Relaxed structures from a DFT study of these cases:
- the etch step (*Si)2GeF2 + F2(g) → (*Si)GeF3 + *SiF (F2 breaking the Ge-Si back bond; once the site has reacted with 1 F2; Ge in place of the reacting Si atom) on Si(100)-(2×1), with one F on each dimer atom
- the etch step F2(g) → F (on a further Si) + F (on its neighbour Si and a further Si), with the surface's Si-Si parted (the first reaction of F2 near the Ge-Si back bond of (*Si)2GeF2; once the site has reacted with 1 F2; Ge in place of the reacting Si atom) on Si(100)-(2×1), with one F on each dimer atom

They can include metastable forms and reference structures, such as a clean host or a free molecule. Learned potentials proposed many of the starting structures, and made any amorphous part.

A slab (F10GeH16Si55), relaxed in r2SCAN+rVV10 with the first 32 atoms held:
82
Lattice="10.8715 0 0 0 10.8715 0 0 0 22.5" pbc="T T F"
H 0.806 0.806 6.004
H 6.24 0.804 6
H 1.912 1.912 6.004
H 7.35 1.914 6
H 3.523 3.523 6.004
H 8.957 3.522 6
H 4.63 4.63 6.004
H 10.068 4.632 6
H 0.804 6.24 6
H 6.241 6.241 6.004
H 1.914 7.35 6
H 7.348 7.348 6.004
H 3.522 8.957 6
H 8.959 8.959 6.004
H 4.632 10.068 6
H 10.066 10.066 6.004
Si 0 0 6.927
Si 5.436 0 6.927
Si 2.718 2.718 6.927
Si 8.154 2.718 6.927
Si 0 5.436 6.927
Si 5.436 5.436 6.927
Si 2.718 8.154 6.927
Si 8.154 8.154 6.927
Si 4.077 1.359 8.286
Si 9.513 1.359 8.286
Si 1.359 4.077 8.286
Si 6.795 4.077 8.286
Si 4.077 6.795 8.286
Si 9.513 6.795 8.286
Si 1.359 9.513 8.286
Si 6.795 9.513 8.286
Si 8.137 0.017 9.646
Si 5.457 2.697 9.646
Si 10.865 2.733 9.638
Si 8.161 5.423 9.639
Si 2.695 5.459 9.644
Si 5.42 8.16 9.638
Si 2.731 10.864 9.639
Si 0.021 8.133 9.651
Si 4.073 4.08 10.93
Si 9.514 9.512 10.942
Si 1.369 1.372 10.954
Si 9.517 4.081 11.03
Si 6.781 6.785 10.954
Si 4.073 9.508 11.03
Si 6.797 1.357 11.071
Si 1.363 6.791 11.083
Si 0.005 0.007 12.268
Si 2.741 2.738 12.289
Si 5.415 5.412 12.289
Si 8.146 8.149 12.268
Si 8.185 2.729 12.428
Si 10.842 5.429 12.448
Si 2.725 8.183 12.448
Si 5.425 10.841 12.429
Si 9.556 1.3 13.729
Si 4.009 1.361 13.707
Si 1.334 3.962 13.718
Si 6.793 4.144 13.706
Si 4.191 6.819 13.718
Si 9.461 6.861 13.737
Si 6.853 9.469 13.729
Si 1.293 9.564 13.737
Si 10.357 8.668 14.942
Si 8.657 10.368 14.928
Si 2.209 0.479 14.953
Si 0.474 2.173 14.97
Si 5.501 2.653 14.965
Ge 2.591 5.561 14.977
Si 7.675 5.944 14.952
Si 5.98 7.679 14.97
F 1.354 6.8 15.226
F 6.518 1.635 15.657
F 4.742 3.414 16.132
F 2.633 0.094 16.446
F 8.06 5.52 16.445
F 0.086 2.587 16.463
F 5.567 8.066 16.463
F 10.608 8.417 16.497
F 8.34 10.685 16.461
F 2.928 5.222 16.628

A slab (F10GeH16Si55), relaxed in r2SCAN+rVV10 with the first 32 atoms held:
82
Lattice="10.8715 0 0 0 10.8715 0 0 0 22.5" pbc="T T F"
H 0.806 0.806 6.004
H 6.24 0.804 6
H 1.912 1.912 6.004
H 7.35 1.914 6
H 3.523 3.523 6.004
H 8.957 3.522 6
H 4.63 4.63 6.004
H 10.068 4.632 6
H 0.804 6.24 6
H 6.241 6.241 6.004
H 1.914 7.35 6
H 7.348 7.348 6.004
H 3.522 8.957 6
H 8.959 8.959 6.004
H 4.632 10.068 6
H 10.066 10.066 6.004
Si 0 0 6.927
Si 5.436 0 6.927
Si 2.718 2.718 6.927
Si 8.154 2.718 6.927
Si 0 5.436 6.927
Si 5.436 5.436 6.927
Si 2.718 8.154 6.927
Si 8.154 8.154 6.927
Si 4.077 1.359 8.286
Si 9.513 1.359 8.286
Si 1.359 4.077 8.286
Si 6.795 4.077 8.286
Si 4.077 6.795 8.286
Si 9.513 6.795 8.286
Si 1.359 9.513 8.286
Si 6.795 9.513 8.286
Si 8.137 0.017 9.647
Si 5.457 2.697 9.646
Si 10.865 2.733 9.639
Si 8.161 5.423 9.639
Si 2.695 5.459 9.645
Si 5.421 8.161 9.638
Si 2.731 10.864 9.639
Si 0.02 8.133 9.651
Si 4.073 4.08 10.93
Si 9.513 9.511 10.943
Si 1.369 1.37 10.954
Si 9.515 4.079 11.031
Si 6.783 6.784 10.953
Si 4.075 9.51 11.031
Si 6.796 1.358 11.073
Si 1.362 6.791 11.082
Si 0.005 0.007 12.269
Si 2.741 2.737 12.289
Si 5.416 5.412 12.289
Si 8.146 8.147 12.269
Si 8.181 2.73 12.434
Si 10.84 5.429 12.445
Si 2.725 8.185 12.446
Si 5.424 10.843 12.433
Si 9.556 1.3 13.731
Si 4.008 1.365 13.713
Si 1.331 3.961 13.712
Si 6.789 4.147 13.714
Si 4.194 6.824 13.713
Si 9.462 6.86 13.738
Si 6.855 9.471 13.73
Si 1.294 9.564 13.738
Si 10.36 8.666 14.942
Si 8.661 10.365 14.929
Si 2.207 0.479 14.956
Si 0.474 2.175 14.97
Si 5.524 2.631 14.973
Ge 2.598 5.557 14.963
Si 7.676 5.948 14.956
Si 5.981 7.681 14.97
F 1.369 6.788 15.271
F 6.568 1.587 15.588
F 4.82 3.333 16.205
F 2.626 0.096 16.451
F 0.087 2.591 16.463
F 8.058 5.527 16.451
F 5.564 8.068 16.463
F 10.611 8.413 16.497
F 8.35 10.675 16.465
F 2.988 5.166 16.591

A slab (F12GeH16Si55), relaxed in r2SCAN+rVV10 with the first 32 atoms held:
84
Lattice="10.8715 0 0 0 10.8715 0 0 0 25" pbc="T T F"
H 0.806 0.806 6.004
H 6.24 0.804 6
H 1.912 1.912 6.004
H 7.35 1.914 6
H 3.523 3.523 6.004
H 8.957 3.522 6
H 4.63 4.63 6.004
H 10.068 4.632 6
H 0.804 6.24 6
H 6.241 6.241 6.004
H 1.914 7.35 6
H 7.348 7.348 6.004
H 3.522 8.957 6
H 8.959 8.959 6.004
H 4.632 10.068 6
H 10.066 10.066 6.004
Si 0 0 6.927
Si 5.436 0 6.927
Si 2.718 2.718 6.927
Si 8.154 2.718 6.927
Si 0 5.436 6.927
Si 5.436 5.436 6.927
Si 2.718 8.154 6.927
Si 8.154 8.154 6.927
Si 4.077 1.359 8.286
Si 9.513 1.359 8.286
Si 1.359 4.077 8.286
Si 6.795 4.077 8.286
Si 4.077 6.795 8.286
Si 9.513 6.795 8.286
Si 1.359 9.513 8.286
Si 6.795 9.513 8.286
Si 8.13 0.018 9.641
Si 10.866 2.735 9.636
Si 2.712 5.44 9.642
Si 8.141 5.435 9.642
Si 0.031 8.126 9.641
Si 5.431 8.155 9.642
Si 2.735 10.856 9.642
Si 5.444 2.716 9.656
Si 9.522 9.51 10.913
Si 1.379 1.381 10.952
Si 9.491 4.071 11.014
Si 4.133 4.152 10.98
Si 6.758 6.771 10.986
Si 4.072 9.488 11.034
Si 6.773 1.353 11.062
Si 1.386 6.78 11.059
Si 10.855 0.02 12.245
Si 8.179 8.136 12.237
Si 2.82 2.722 12.269
Si 8.127 2.747 12.418
Si 10.825 5.447 12.401
Si 5.314 5.579 12.427
Si 5.416 10.826 12.435
Si 2.724 8.155 12.452
Si 1.187 3.793 13.546
Si 9.444 1.246 13.679
Si 4.016 1.347 13.75
Si 6.738 4.18 13.68
Si 9.479 6.85 13.733
Si 6.863 9.426 13.682
Si 1.276 9.558 13.677
Si 4.081 7.1 14.111
Si 2.175 0.439 14.933
Si 0.368 2.049 14.874
F 3.635 5.551 14.925
Si 10.364 8.678 14.919
Si 8.62 10.322 14.903
Si 5.523 2.664 14.982
Si 7.726 5.894 14.952
Si 6.125 7.682 15.047
F 3.187 7.828 15.305
Ge 1.952 4.86 15.51
F 6.577 1.646 15.618
F 1.048 6.264 15.886
F 4.795 3.371 16.204
F 0.062 2.682 16.325
F 2.546 0.086 16.445
F 8.169 5.437 16.421
F 8.325 10.65 16.438
F 10.674 8.464 16.469
F 5.97 8.167 16.565
F 2.434 4.297 17.033

A slab (F12GeH16Si55), relaxed in r2SCAN+rVV10 with the first 32 atoms held:
84
Lattice="10.8715 0 0 0 10.8715 0 0 0 25" pbc="T T F"
H 0.806 0.806 6.004
H 6.24 0.804 6
H 1.912 1.912 6.004
H 7.35 1.914 6
H 3.523 3.523 6.004
H 8.957 3.522 6
H 4.63 4.63 6.004
H 10.068 4.632 6
H 0.804 6.24 6
H 6.241 6.241 6.004
H 1.914 7.35 6
H 7.348 7.348 6.004
H 3.522 8.957 6
H 8.959 8.959 6.004
H 4.632 10.068 6
H 10.066 10.066 6.004
Si 0 0 6.927
Si 5.436 0 6.927
Si 2.718 2.718 6.927
Si 8.154 2.718 6.927
Si 0 5.436 6.927
Si 5.436 5.436 6.927
Si 2.718 8.154 6.927
Si 8.154 8.154 6.927
Si 4.077 1.359 8.286
Si 9.513 1.359 8.286
Si 1.359 4.077 8.286
Si 6.795 4.077 8.286
Si 4.077 6.795 8.286
Si 9.513 6.795 8.286
Si 1.359 9.513 8.286
Si 6.795 9.513 8.286
Si 8.138 0.014 9.644
Si 5.454 2.698 9.647
Si 10.863 2.738 9.637
Si 8.162 5.424 9.641
Si 2.693 5.457 9.645
Si 5.423 8.159 9.637
Si 2.73 10.867 9.639
Si 0.022 8.129 9.652
Si 4.068 4.079 10.933
Si 9.512 9.505 10.94
Si 1.369 1.381 10.951
Si 9.522 4.088 11.036
Si 6.785 6.786 10.957
Si 4.072 9.506 11.024
Si 6.799 1.358 11.066
Si 1.359 6.783 11.087
Si 0.003 0.01 12.251
Si 2.734 2.744 12.302
Si 5.415 5.412 12.285
Si 8.153 8.143 12.28
Si 8.185 2.732 12.423
Si 2.726 8.176 12.438
Si 5.428 10.839 12.417
Si 10.842 5.428 12.472
Si 9.556 1.301 13.714
Si 4.017 1.354 13.694
Si 6.794 4.145 13.7
Si 4.19 6.816 13.714
Si 6.85 9.472 13.724
Si 1.293 9.563 13.709
Si 1.333 3.962 13.757
Si 9.462 6.862 13.77
Si 2.224 0.457 14.932
Si 10.361 8.698 14.938
Si 8.648 10.382 14.919
Si 0.484 2.134 14.966
Si 5.467 2.684 14.957
Ge 2.591 5.581 15
Si 7.657 5.945 14.961
Si 5.972 7.685 14.965
F 1.365 6.85 15.16
F 6.445 1.713 15.757
F 4.63 3.508 16.03
F 2.642 0.066 16.425
F 8.322 10.715 16.447
F 0.095 2.442 16.487
F 7.98 5.511 16.465
F 5.556 8.074 16.458
F 10.658 8.53 16.499
F 2.888 5.335 16.674
F 10.749 4.776 17.056
F 10.634 6.141 17.361

A slab (F10GeH16Si55), relaxed in r2SCAN+rVV10 with the first 32 atoms held:
82
Lattice="10.8715 0 0 0 10.8715 0 0 0 27.5" pbc="T T F"
H 0.806 0.806 6.004
H 6.24 0.804 6
H 1.912 1.912 6.004
H 7.35 1.914 6
H 3.523 3.523 6.004
H 8.957 3.522 6
H 4.63 4.63 6.004
H 10.068 4.632 6
H 0.804 6.24 6
H 6.241 6.241 6.004
H 1.914 7.35 6
H 7.348 7.348 6.004
H 3.522 8.957 6
H 8.959 8.959 6.004
H 4.632 10.068 6
H 10.066 10.066 6.004
Si 0 0 6.927
Si 5.436 0 6.927
Si 2.718 2.718 6.927
Si 8.154 2.718 6.927
Si 0 5.436 6.927
Si 5.436 5.436 6.927
Si 2.718 8.154 6.927
Si 8.154 8.154 6.927
Si 4.077 1.359 8.286
Si 9.513 1.359 8.286
Si 1.359 4.077 8.286
Si 6.795 4.077 8.286
Si 4.077 6.795 8.286
Si 9.513 6.795 8.286
Si 1.359 9.513 8.286
Si 6.795 9.513 8.286
Si 8.137 0.016 9.646
Si 5.457 2.697 9.646
Si 10.865 2.733 9.638
Si 8.161 5.423 9.639
Si 2.695 5.459 9.645
Si 5.42 8.16 9.638
Si 2.731 10.864 9.639
Si 0.021 8.133 9.651
Si 4.073 4.08 10.93
Si 9.514 9.512 10.942
Si 1.369 1.372 10.954
Si 9.518 4.081 11.03
Si 6.781 6.785 10.954
Si 4.073 9.508 11.03
Si 6.797 1.357 11.071
Si 1.363 6.791 11.083
Si 0.005 0.007 12.268
Si 2.741 2.738 12.29
Si 5.415 5.412 12.289
Si 8.146 8.149 12.268
Si 8.185 2.729 12.428
Si 10.842 5.429 12.448
Si 2.725 8.183 12.449
Si 5.425 10.841 12.429
Si 9.556 1.301 13.729
Si 4.01 1.36 13.706
Si 1.334 3.962 13.719
Si 6.794 4.144 13.705
Si 4.191 6.819 13.719
Si 9.46 6.861 13.737
Si 6.853 9.469 13.729
Si 1.293 9.565 13.737
Si 10.356 8.669 14.942
Si 8.656 10.369 14.928
Si 2.209 0.478 14.953
Si 0.475 2.173 14.97
Si 5.497 2.658 14.964
Ge 2.59 5.563 14.98
Si 7.675 5.944 14.952
Si 5.981 7.679 14.97
F 1.351 6.802 15.218
F 6.508 1.646 15.672
F 4.727 3.429 16.118
F 2.633 0.094 16.446
F 8.06 5.52 16.446
F 0.087 2.585 16.464
F 5.568 8.066 16.464
F 10.608 8.417 16.497
F 8.338 10.688 16.461
F 2.918 5.234 16.635

A slab (F12GeH16Si55), relaxed in r2SCAN+rVV10 with the first 32 atoms held:
84
Lattice="10.8715 0 0 0 10.8715 0 0 0 25" pbc="T T F"
H 0.806 0.806 6.004
H 6.24 0.804 6
H 1.912 1.912 6.004
H 7.35 1.914 6
H 3.523 3.523 6.004
H 8.957 3.522 6
H 4.63 4.63 6.004
H 10.068 4.632 6
H 0.804 6.24 6
H 6.241 6.241 6.004
H 1.914 7.35 6
H 7.348 7.348 6.004
H 3.522 8.957 6
H 8.959 8.959 6.004
H 4.632 10.068 6
H 10.066 10.066 6.004
Si 0 0 6.927
Si 5.436 0 6.927
Si 2.718 2.718 6.927
Si 8.154 2.718 6.927
Si 0 5.436 6.927
Si 5.436 5.436 6.927
Si 2.718 8.154 6.927
Si 8.154 8.154 6.927
Si 4.077 1.359 8.286
Si 9.513 1.359 8.286
Si 1.359 4.077 8.286
Si 6.795 4.077 8.286
Si 4.077 6.795 8.286
Si 9.513 6.795 8.286
Si 1.359 9.513 8.286
Si 6.795 9.513 8.286
Si 8.135 0.02 9.648
Si 5.456 2.704 9.643
Si 10.856 2.736 9.635
Si 2.697 5.462 9.644
Si 0.023 8.133 9.648
Si 5.423 8.156 9.645
Si 2.739 10.849 9.614
Si 8.158 5.425 9.664
Si 1.334 1.309 10.899
Si 4.05 4.06 10.93
Si 9.501 9.495 10.935
Si 6.742 6.763 10.995
Si 4.096 9.539 11.023
Si 6.803 1.378 11.069
Si 9.549 4.099 11.061
Si 1.385 6.814 11.081
Si 2.707 2.647 12.201
Si 5.355 5.375 12.347
Si 8.145 8.136 12.271
Si 10.864 10.853 12.267
Si 5.436 0.004 12.44
Si 8.18 2.754 12.436
Si 2.732 8.241 12.431
Si 0.038 5.452 12.482
Si 9.574 1.328 13.705
Si 3.996 1.385 13.708
Si 1.392 3.897 13.659
Si 6.783 4.148 13.746
Si 4.232 6.944 13.707
Si 9.489 6.871 13.737
Si 6.915 9.538 13.713
Si 1.309 9.59 13.764
F 2.645 4.474 14.556
Si 7.699 5.967 14.944
Si 6.069 7.753 14.926
Si 8.704 10.413 14.93
Si 2.209 0.514 14.98
Si 0.472 2.194 14.959
Si 5.452 2.691 15.009
Si 10.37 8.68 14.951
F 1.156 6.352 15.355
Ge 2.858 6.669 15.631
F 6.442 1.639 15.693
F 2.705 8.324 16.146
F 4.714 3.461 16.18
F 0.055 2.628 16.439
F 5.616 8.062 16.43
F 2.631 0.216 16.488
F 8.053 5.566 16.45
F 10.626 8.389 16.497
F 8.367 10.736 16.456
F 3.224 5.799 17.047
